Relaxed structures: amorphous Ge35As17Te48

A learned potential made each cell by melting and quenching, and DFT then relaxed it at 0 K.

A cell of the glass, with its volume free (As16Ge34Te47), relaxed in r2SCAN+rVV10:
97
Lattice="14.453 0 0 0 14.453 0 0 0 14.453" pbc="T T T"
Ge 12.117 0.452 0.015
Ge 12.259 5.591 0.185
Te 3.003 7.882 0.267
Ge 8.055 9.001 0.394
Te 11.386 12.435 0.654
As 10.329 1.959 0.973
Te 13.715 7.496 1.203
As 14.244 0.355 1.304
Ge 5.549 0.701 1.274
Ge 0.127 2.819 1.586
Te 7.432 13.25 1.638
Te 2.594 3.625 1.796
Ge 11.238 4.121 1.849
Te 0.985 11.029 1.799
Te 3.324 14.147 2.271
Te 9.019 5.103 2.746
Te 6.537 2.46 2.897
Te 8.421 9.312 2.991
Ge 8.858 0.965 3.063
Te 5.122 6.445 3.113
As 13.255 4.07 3.245
Te 4.453 10.411 3.199
Te 12.83 14.309 3.468
As 12.467 7.556 3.552
As 12.178 10.008 3.738
Ge 10.011 7.27 3.813
Ge 6.097 12.471 3.802
Ge 0.156 10.287 4.167
Ge 6.054 8.558 4.533
As 4.455 14.116 4.624
Ge 12.834 2.181 4.704
Te 9.806 12.963 4.76
Ge 3.3 11.952 5.17
As 3.267 3.079 5.317
Ge 4.69 5.122 5.324
Te 1.19 8.224 5.349
As 0.858 12.342 5.369
Te 10.318 2.615 5.481
Te 7.612 11.606 5.774
As 1.22 4.236 6.124
Te 7.155 4.45 6.183
Te 11.359 9.767 6.242
Te 12.414 5.708 6.331
As 0.134 2.007 6.414
Ge 10.134 7.32 6.378
Ge 9.942 0.341 6.698
Te 4.083 6.76 7.304
Ge 13.687 8.256 7.346
Te 3.94 10.97 7.576
Te 4.121 2.106 7.682
Ge 1.322 11.786 7.744
Te 7.634 8.683 7.799
Te 7.583 0.372 7.872
Ge 6.587 6.309 8.079
Ge 12.868 2.608 8.175
Te 12.013 14.314 8.317
Ge 6.56 2.911 8.386
Ge 2.272 4.428 8.505
Ge 12.009 5.379 8.886
Te 1.586 14.079 8.873
Te 0.908 6.753 9.181
Te 14.209 10.422 9.205
Ge 4.178 13.37 9.211
Te 9.704 4.074 9.413
Te 11.436 7.951 9.548
Ge 8.883 7.792 9.949
Te 0.413 2.843 9.964
Te 8.542 11.393 10.014
As 7.672 5.61 10.262
Ge 2.391 9.097 10.318
Ge 8.244 1.186 10.626
Ge 10.504 14.33 10.593
Ge 13.739 5.226 10.748
Te 4.803 7.64 10.787
As 10.859 11.948 11.092
Te 3.916 11.425 11.176
As 8.025 9.366 11.617
Te 12.536 0.866 11.893
Ge 11.092 3.786 11.878
Te 6.639 13.851 11.875
Te 2.995 4.193 12.083
Te 5.625 3.681 12.659
Te 1.14 8.503 12.734
Te 2.726 0.719 12.824
Te 0.311 12.578 12.763
Te 10.508 6.296 12.936
Te 9.017 2.535 13.199
As 9.577 12.079 13.228
Ge 5.262 1.156 13.252
Ge 5.178 8.164 13.265
As 9.914 9.586 13.26
As 2.853 12.564 13.337
Te 13.789 3.672 13.655
Te 7.129 6.663 14.138
Te 5.995 10.5 14.212
Ge 13.763 10.491 14.175
Ge 1.762 5.337 14.276

A cell of the glass, with its volume free (As18Ge36Te49), relaxed in r2SCAN+rVV10:
103
Lattice="14.6815 0 0 0 14.6815 0 0 0 14.6815" pbc="T T T"
Ge 2.883 4.995 0.097
Te 5.531 5.193 0.094
Ge 5.859 2.443 0.209
Te 1.028 6.827 0.166
Te 6.659 13.048 0.742
Te 9.203 3.98 0.977
Ge 1.287 10.594 1.021
Te 4.018 9.789 1.088
As 3.895 1.378 1.248
Ge 9.809 12.422 1.284
Te 12.342 7.811 1.41
Te 12.764 11.961 1.409
Te 2.068 13.098 1.869
Ge 12.644 0.051 1.988
Te 13.263 3.499 2.11
Ge 4.508 12.173 2.127
Te 2.74 3.464 2.303
Te 7.341 2.305 2.367
Ge 1.165 6.951 2.783
Ge 5.191 4.803 2.902
Te 7.38 7.638 2.949
Ge 10.905 4.161 2.974
As 9.745 10.525 3.004
Te 10.119 14.505 3.187
Ge 12.602 9.847 3.316
Ge 11.072 6.557 3.363
Te 0.728 9.439 3.599
As 7.37 10.188 3.567
Te 3.595 6.867 3.674
Ge 14.587 5.065 3.875
Te 14.43 0.633 4.252
As 5.417 12.519 4.439
As 14.593 12.681 4.546
Ge 10.334 12.282 4.643
As 9.019 6.714 4.752
Te 4.921 1.855 5.076
As 10.535 2.951 5.148
Te 4.182 10.311 5.24
Te 12.904 6.613 5.296
As 3.726 14.162 5.299
As 7.367 1.106 5.576
As 8.11 3.517 5.685
Te 1.554 4.403 5.891
Ge 7.79 9.993 6.008
Te 12.542 11.961 6.037
As 9.834 8.609 6.06
Ge 11.995 4.454 6.618
Te 5.693 6.721 6.557
Ge 13.912 1.25 6.75
Te 1.435 12.315 6.685
Te 8.763 12.285 6.735
As 5.668 9.551 7.285
As 14.268 3.594 7.422
Te 2.03 8.398 7.579
Te 11.517 0.955 7.733
Ge 4.445 13.994 7.685
Ge 0.731 14.445 8.046
Te 6.879 0.415 8.122
As 8.193 3.732 8.144
Ge 9.419 7.492 8.211
Ge 7.446 6.058 8.378
Ge 0.385 6.461 8.506
Te 2.862 1.166 8.613
Te 2.642 4.716 8.813
Ge 3.979 7.011 8.755
Te 13.031 8.802 8.769
Ge 5.878 2.862 8.861
Te 11.238 5.647 8.903
Te 4.379 11.775 8.943
As 0.206 10.547 9.319
Te 9.346 9.478 9.865
As 13.035 12.114 9.87
As 12.429 0.641 10.199
Ge 9.468 2.019 10.31
As 14.502 14.037 10.283
Ge 6.75 9.183 10.675
Te 13.314 3.105 10.785
Te 6.602 6.431 10.788
Te 7.066 12.673 10.948
Te 9.679 13.957 10.851
Ge 12.466 7.646 11.13
Te 7.115 2.815 11.347
Te 0.057 6.281 11.253
Ge 0.914 9.977 11.634
Te 3.269 8.874 11.871
Ge 10.005 7.069 12.044
Ge 11.01 2.904 12.229
Te 4.244 14.553 12.312
Ge 13.043 12.071 12.388
Te 2.422 3.631 12.578
Te 1.089 12.271 12.918
Te 13.348 9.428 12.977
Ge 6.683 0.742 13.133
Ge 6.219 11.588 13.239
Ge 14.395 3.43 13.347
Ge 3.727 11.084 13.313
Ge 10.742 13.049 13.26
Te 7.176 9.11 13.425
Te 11.326 5.155 13.621
Ge 2.666 1.245 13.823
Te 0.121 0.809 14.101
Te 11.133 0.882 14.138
Te 9.892 8.735 14.245

A cell of the glass, with its volume free (As16Ge34Te47), relaxed in r2SCAN+rVV10:
97
Lattice="14.5594 0 0 0 14.5594 0 0 0 14.5594" pbc="T T T"
Te 14.206 13.783 0.379
As 6.71 10.219 0.77
Ge 12.807 1.359 0.852
Te 1.941 3.429 0.873
Te 4.13 9.6 1.043
Te 6.327 1.594 1.206
Te 11.354 4.95 1.181
Ge 8.66 5.24 1.307
As 2.939 14.065 1.534
Ge 6.456 12.548 1.572
Te 14.53 7.537 1.817
Ge 3.805 1.778 1.941
Ge 10.553 13.002 1.93
As 10.611 1.001 1.956
Te 10.669 8.965 2.006
Ge 14.447 10.195 1.984
Ge 0.159 2.16 2.278
Ge 5.173 5.613 2.527
Ge 12.168 11.128 2.693
As 0.794 14.266 2.741
Te 6.944 7.533 2.835
Ge 12.147 6.81 3.018
Ge 8.374 12.747 3.133
Te 4.509 12.955 3.317
Te 8.588 3.604 3.415
As 4.703 8.8 3.535
As 3.258 6.743 3.622
Ge 6.107 3.998 4.092
Te 1.363 10.644 4.106
Te 14.199 3.907 4.183
Te 4.239 2.214 4.501
Te 7.83 0.248 4.588
Ge 10.106 9.489 4.578
Te 7.793 10.653 4.579
Te 12.164 0.322 4.875
As 12.01 11.009 5.226
Te 13.921 9.171 5.474
Te 1.527 0.472 5.839
Te 9.583 7.336 5.873
Ge 3.917 6.327 6.002
As 13.056 2.515 6.143
Ge 9.867 0.038 6.183
As 10.862 3.776 6.195
Te 6.328 5.369 6.295
Ge 14.312 13.109 6.553
Te 5.435 12.308 7.044
Te 3.671 8.752 7.067
Te 2.385 4.572 7.27
Ge 11.747 7.64 7.428
Te 9.582 12.43 7.568
Te 5.042 2.062 7.694
Te 9.638 2.067 7.785
As 6.647 14.51 7.842
Ge 2.906 0.628 8.026
Ge 11.434 5.229 8.181
Te 1.217 11.591 8.564
Ge 12.073 11.993 8.611
Ge 3.458 12.893 8.625
Te 13.067 14.517 8.552
Te 0.158 7.613 8.793
Te 13.373 3.846 9.275
Ge 2.679 8.022 9.379
Ge 3.265 5.664 9.474
Te 10.558 9.006 9.469
As 6.464 7.853 9.779
Te 9.468 4.896 9.931
Te 1.534 1.631 10.031
Te 5.747 5.335 10.205
Ge 6.259 14.194 10.272
Ge 0.073 13.403 10.533
Ge 8.774 7.328 10.59
As 4.706 12.303 10.647
As 14.071 5.928 10.724
Te 8.748 13.73 10.85
Ge 12.853 9.596 10.979
Te 12.106 12.194 11.339
As 3.084 9.118 11.505
Te 5.499 1.774 11.594
Te 1.86 4.993 11.616
Ge 5.47 8.5 11.981
As 3.048 1.205 12.2
Te 3.065 13.16 12.447
Te 6.6 10.798 12.722
Te 12.122 1.975 12.945
Ge 10.728 5.109 12.891
Te 8.811 7.248 13.218
Ge 2.494 7.254 13.166
Te 12.115 8.27 13.218
Ge 8.534 14.062 13.416
Te 8.472 3.617 13.563
Ge 0.105 8.085 13.703
Te 0.812 10.614 14.145
Ge 9.848 1.452 14.167
Ge 6.132 7.456 14.249
As 6.156 14.065 14.203
Te 9.739 11.907 14.269
Te 4.98 5.056 14.529

A cell of the glass, with its volume free (As18Ge36Te49), relaxed in r2SCAN+rVV10:
103
Lattice="14.5837 0 0 0 14.5837 0 0 0 14.5837" pbc="T T T"
Ge 12.635 0.432 0.24
Te 14.172 12.644 0.229
Te 7.177 11.436 0.442
Ge 1.763 5.355 0.537
Ge 12.728 7.467 0.496
Te 3.719 9.121 0.868
Te 13.939 5.109 1.315
Te 10.214 14.025 1.334
Ge 8.596 1.777 1.368
Ge 9.135 8.831 1.382
Ge 5.098 3.404 1.694
Te 10.609 6.572 1.989
Ge 12.345 11.282 2.037
Te 3.323 0.021 2.14
Ge 0.886 13.598 2.343
Te 13.858 9.053 2.444
Te 13.785 1.051 2.732
Te 3.181 5.19 2.799
As 6.851 7.164 2.769
Ge 7.917 12.546 2.84
Ge 4.381 7.573 2.872
Te 6.817 0.74 3.158
Te 7.103 4.531 3.219
Te 5.726 10.941 3.642
Te 9.797 10.583 3.791
Te 1.515 11.558 3.904
Ge 3.869 12.774 4.023
Ge 11.678 8.112 4.132
Ge 11.667 14.473 4.257
Te 10.545 2.466 4.543
Te 1.15 7.016 5.011
Te 3.443 8.856 4.995
Ge 7.312 7.844 5.102
As 0.572 2.957 5.426
Ge 5.1 4.37 5.352
Te 12.939 5.82 5.362
As 1.666 0.73 5.465
As 4.018 1.546 5.466
Ge 8.044 1.477 5.486
Te 9.499 6.557 5.778
Ge 7.862 10.232 5.843
As 4.899 13.895 6.022
Te 13.016 10.081 6.077
Te 9.182 13.606 6.244
Te 13.264 14.238 6.522
Te 5.466 6.713 6.743
Te 2.284 4.272 6.995
As 0.42 8.495 7.004
Ge 11.348 2.612 7.058
As 13.748 2.095 7.334
Ge 9.511 8.708 7.339
Te 6.716 4.311 7.512
Te 1.948 11.153 7.666
As 3.647 2.174 7.835
As 13.434 6.717 7.831
Te 5.603 10.538 7.76
Ge 3.258 13.361 7.827
As 1.716 0.645 7.964
Ge 11.906 8.696 8.007
Ge 10.127 0.686 8.092
Ge 7.126 13.515 8.38
Te 10.965 4.597 8.797
As 10.877 11.944 8.876
Te 7.869 1.409 9.215
Te 8.348 7.709 9.548
As 11.785 14.141 9.598
Te 2.907 7.641 9.663
Ge 3.58 10.315 9.728
Ge 7.119 9.998 9.776
Te 4.646 13.575 10.104
Te 12.46 10.212 10.156
Ge 0.302 7.572 10.426
Te 8.668 12.065 10.427
As 12.195 2.906 10.484
Te 0.688 4.808 10.493
Te 4.789 2.978 10.799
Te 0.13 12.633 10.949
As 8.463 4.165 11.205
Te 1.025 0.938 11.354
Te 11.654 6.854 11.659
Ge 9.879 8.888 11.715
Ge 1.953 10.933 11.666
Ge 10.247 2.56 11.926
Ge 2.935 4.503 11.906
Te 10.473 14.514 11.936
As 4.091 6.677 11.994
Te 5.704 9.781 11.958
Ge 3.621 0.476 12.25
As 13.368 4.195 12.369
Ge 6.617 3.381 12.694
Ge 5.789 12.38 12.692
Ge 9.699 5.558 12.851
Te 0.553 8.741 12.965
As 0.13 2.334 13.48
Te 8.149 7.524 13.487
Te 3.163 12.323 13.586
Te 6.85 1.113 13.943
Ge 2.604 7.39 13.877
Ge 9.439 12.366 13.864
As 2.381 3.269 13.951
Te 10.876 3.611 14.289
Te 5.606 5.214 14.303
Te 11.111 10.238 14.395

A cell of the glass, with its volume free (As16Ge34Te47), relaxed in r2SCAN+rVV10:
97
Lattice="14.4349 0 0 0 14.4349 0 0 0 14.4349" pbc="T T T"
Te 1.451 13.95 0
Te 0.953 8.116 0.255
Te 6.379 8.088 0.731
Ge 8.445 12.184 0.94
Ge 4.63 14.011 1.013
Te 1.396 3.709 1.063
Ge 3.533 5.319 1.092
Ge 12.979 7.156 1.073
Te 12.192 13.544 1.223
Ge 13.955 11.559 1.751
Ge 14.343 0.57 2.003
As 9.082 14.363 1.985
As 2.404 7.213 2.224
Te 5.716 4.487 2.281
Ge 4.36 8.719 2.319
Te 3.367 11.172 2.617
As 8.017 10.466 2.668
Te 12.278 9.607 2.801
Te 10.873 2.665 2.936
Te 6.626 0.057 2.962
Te 9.322 6.782 3.163
Te 13.709 5.91 3.407
Te 3.363 1.288 3.57
Ge 1.073 2.884 3.719
Ge 10.182 10.858 3.723
Ge 11.251 5.086 3.756
Ge 10.328 13.314 3.898
Te 0.319 13.039 3.991
Ge 6.883 12.101 4.198
Ge 4.561 3.486 4.368
Te 5.46 7.859 4.514
Ge 4.548 11.532 4.987
Te 2.481 4.82 5.102
Ge 12.488 13.822 5.118
Te 1.223 8.85 5.28
As 10.532 2.158 5.587
Ge 12.002 8.172 5.638
Te 6.865 2.882 5.658
Ge 9.539 7.19 5.76
Ge 3.767 9.298 5.866
Te 8.483 13.221 5.943
As 12.911 1.631 6.003
Te 9.876 9.912 6.168
Ge 2.365 0.863 6.286
Te 10.911 4.708 6.349
As 4.311 13.627 6.418
Te 7.438 6.936 7.297
Te 12.095 12.53 7.348
Ge 6.141 0.857 7.375
Ge 8.024 4.326 7.785
Ge 0.875 8.129 7.771
Te 3.925 2.116 8.141
Ge 4.038 8.69 8.231
As 12.625 0.553 8.318
As 1.795 11.525 8.332
Te 12.823 8.667 8.372
Te 5.989 10.418 8.489
Ge 4.152 12.345 8.542
As 1.364 5.834 8.622
Te 4.013 6.089 8.631
Te 0.837 0.308 8.683
Te 9.788 1.726 8.799
Te 13.041 3.728 9.501
As 2.097 9.386 9.489
Te 8.729 12.424 9.675
As 7.527 0.496 9.806
Te 6.386 3.732 9.927
As 9.946 5.568 10.186
Te 9.981 9.468 10.238
As 13.171 11.791 10.297
As 1.062 12.706 10.367
Ge 10.714 3.29 10.723
Te 4.793 13.553 10.776
Ge 13.312 7.852 10.881
As 1.09 6.678 10.965
Te 6.79 7.587 11.108
Te 1.641 2.464 11.546
Ge 7.901 5.211 11.458
Ge 6.05 11.192 11.519
Ge 0.032 4.494 11.576
Te 12.439 13.998 11.564
Ge 9.969 13.19 11.816
Ge 11.403 6.596 11.915
Te 13.742 10.047 12.275
As 8.632 9.367 12.426
Te 3.686 9.989 12.445
Te 8.39 0.682 12.519
Te 3.887 5.463 12.938
Ge 4.987 7.814 12.994
Ge 10.338 2.526 13.195
Te 12.693 4.842 13.51
Te 10.313 11.349 13.677
Te 5.046 1.693 13.802
Te 8.339 4.245 13.82
Ge 2.494 1.84 13.923
Te 10.288 7.805 13.915
Te 6.126 12.046 14.241

A cell of the glass, with its volume free (As18Ge36Te49), relaxed in r2SCAN+rVV10:
103
Lattice="14.6105 0 0 0 14.6105 0 0 0 14.6105" pbc="T T T"
Te 8.184 8.97 0
As 11.688 1.614 0.068
Te 3.177 10.299 0.1
Te 14.316 12.599 0.07
Te 3.829 13.774 0.247
Te 4.883 6.52 0.329
Ge 10.407 7.761 0.844
Ge 7.304 0.431 1.12
Te 7.148 12.409 1.215
Te 8.579 4.74 1.492
Te 0.614 1.291 1.942
Te 5.533 2.22 1.915
Te 0.916 5.068 2.018
Ge 1.683 7.611 2.036
Ge 6.688 8.456 2.094
Ge 12.922 5.913 2.348
Te 11.069 11.591 2.333
Te 9.489 0.82 2.527
Te 14.501 9.419 2.529
Ge 4.717 10.073 2.647
Ge 0.055 13.378 2.617
As 3.523 14.335 2.864
Te 12.223 3.401 2.961
As 2.312 12.161 2.984
Ge 10.463 9.095 3.078
Ge 7.546 6.375 3.241
Ge 8.668 3.08 3.561
Ge 8.47 12.481 3.572
Te 3.393 8.021 3.941
Te 8.086 9.736 4.181
Ge 12.607 12.728 4.18
Te 5.475 5.156 4.331
As 6.383 2.672 4.354
Te 5.632 13.708 4.399
Ge 0.252 3.134 4.836
Ge 10.528 4.171 4.776
Ge 9.496 6.453 4.917
Te 13.353 6.672 4.997
Ge 0.699 9.251 5.12
As 11.263 8.228 5.261
Ge 5.059 11.246 5.346
Te 0.029 0.546 5.489
As 2.751 3.69 5.525
Te 2.36 11.7 5.576
Te 10.9 14.278 5.691
Te 13.22 10.922 5.966
As 3.512 1.511 6.302
As 11.208 3.019 6.849
Te 9.684 10.767 7.215
Te 13.648 3.996 7.253
Te 8.369 6.229 7.254
Te 5.608 8.532 7.335
Ge 8.283 13.584 7.32
Te 7.51 1.84 7.459
Ge 1.539 0.667 7.567
Te 1.92 7.34 7.73
As 12.509 13.744 7.73
As 2.384 4.64 7.792
Te 5.745 12.439 7.872
Ge 4.998 2.255 8.119
As 4.823 4.708 8.337
Ge 7.272 10.348 8.331
Ge 10.058 4.613 8.373
Te 12.639 7.904 8.629
Te 1.538 12.894 8.643
Ge 14.488 1.991 8.879
Ge 10.935 12.288 9.023
Ge 3.892 8.108 9.353
As 12.328 0.916 9.525
Te 8.486 3.123 9.859
Ge 0.203 7.151 10.03
Te 8.914 13.578 9.991
Te 11.505 5.816 10.181
Te 4.549 0.892 10.326
As 3.257 10.299 10.365
As 12.826 11.534 10.435
Te 0.889 3.715 10.595
Ge 7.638 9.847 10.721
As 4.96 4.676 10.78
Te 7.111 7.225 10.863
As 3.404 6.513 11.236
Ge 13.274 13.874 11.157
Te 1.286 13.979 11.223
Ge 3.306 2.948 11.316
Te 0.967 9.512 11.274
Te 9.96 8.997 11.386
Te 6.468 11.695 12.158
Ge 11.407 10.889 12.312
Ge 4.578 9.971 12.478
Te 9.649 4.503 12.553
Ge 5.2 7.579 12.55
As 10.109 1.903 12.693
Te 13.375 7.075 12.955
Te 7.605 1.139 13.236
Te 13.309 3.23 13.257
Te 10.171 12.846 13.438
Ge 12.447 14.136 13.522
Ge 0.959 4.8 13.834
Te 3.053 2.952 13.921
Ge 1.512 0.455 14.133
Ge 11.707 5.342 14.307
Te 12.44 9.407 14.328
As 2.579 7.697 14.377
